Relaxed crystal structures

YTa3N6 (P21/m), relaxed in r2SCAN:
{"group": "P2_1/m", "cell": {"a": 8.531, "b": 3.151, "c": 8.862, "beta": 107.64}, "sites": [["Y", "2e", 0.0761, 0.25, 0.1959], ["Ta", "2e", 0.1641, 0.25, 0.5853], ["Ta", "2e", 0.4849, 0.25, 0.3273], ["Ta", "2e", 0.6807, 0.25, 0.0098], ["N", "2e", 0.1389, 0.25, 0.9496], ["N", "2e", 0.3866, 0.25, 0.5332], ["N", "2e", 0.4719, 0.25, 0.0956], ["N", "2e", 0.6928, 0.25, 0.767], ["N", "2e", 0.7542, 0.25, 0.2732], ["N", "2e", 0.9259, 0.25, 0.5918]]}

YTa3N6 (Ia-3), relaxed in r2SCAN:
{"group": "Ia-3", "cell": {"a": 9.985}, "sites": [["Y", "8b", 0.25, 0.25, 0.25], ["Ta", "24d", 0.981, 0, 0.25], ["N", "48e", 0.4092, 0.1416, 0.3769]]}

YTa3N6 (Ia-3), relaxed in PBEsol:
{"group": "Ia-3", "cell": {"a": 9.93}, "sites": [["Y", "8b", 0.25, 0.25, 0.25], ["Ta", "24d", 0.9767, 0, 0.25], ["N", "48e", 0.407, 0.1424, 0.3787]]}

YTa3N6 (P21/m), relaxed in PBEsol:
{"group": "P2_1/m", "cell": {"a": 8.477, "b": 3.136, "c": 8.818, "beta": 107.68}, "sites": [["Y", "2e", 0.0767, 0.25, 0.1959], ["Ta", "2e", 0.1645, 0.25, 0.5842], ["Ta", "2e", 0.4862, 0.25, 0.3275], ["Ta", "2e", 0.6813, 0.25, 0.01], ["N", "2e", 0.137, 0.25, 0.9483], ["N", "2e", 0.385, 0.25, 0.5293], ["N", "2e", 0.4714, 0.25, 0.0943], ["N", "2e", 0.6928, 0.25, 0.7666], ["N", "2e", 0.7505, 0.25, 0.2726], ["N", "2e", 0.9246, 0.25, 0.5923]]}

Ta2VB4 (Immm), relaxed in r2SCAN:
{"group": "Immm", "cell": {"a": 3.081, "b": 3.226, "c": 13.823}, "sites": [["Ta", "4i", 0, 0, 0.1836], ["V", "2b", 0, 0.5, 0.5], ["B", "4i", 0, 0, 0.3708], ["B", "4j", 0.5, 0, 0.4383]]}

TiTa2B4 (Immm), relaxed in r2SCAN:
{"group": "Immm", "cell": {"a": 3.098, "b": 3.272, "c": 13.928}, "sites": [["Ta", "4i", 0, 0, 0.1846], ["Ti", "2b", 0, 0.5, 0.5], ["B", "4i", 0, 0, 0.3694], ["B", "4j", 0.5, 0, 0.4376]]}

Ta2NbB4 (Immm), relaxed in r2SCAN:
{"group": "Immm", "cell": {"a": 3.137, "b": 3.295, "c": 14.027}, "sites": [["Ta", "4i", 0, 0, 0.1852], ["Nb", "2b", 0, 0.5, 0.5], ["B", "4i", 0, 0, 0.3662], ["B", "4j", 0.5, 0, 0.4356]]}

ScTaB3 (Cmcm), relaxed in r2SCAN:
{"group": "Cmcm", "cell": {"a": 3.412, "b": 19.599, "c": 3.116}, "sites": [["Sc", "4c", 0, 0.0701, 0.25], ["Ta", "4c", 0, 0.7963, 0.25], ["B", "4c", 0, 0.384, 0.25], ["B", "4c", 0, 0.4773, 0.25], ["B", "4c", 0, 0.666, 0.25]]}

Ta (Im-3m), relaxed in r2SCAN:
{"group": "Im-3m", "cell": {"a": 3.305}, "sites": [["Ta", "2a", 0, 0, 0]]}
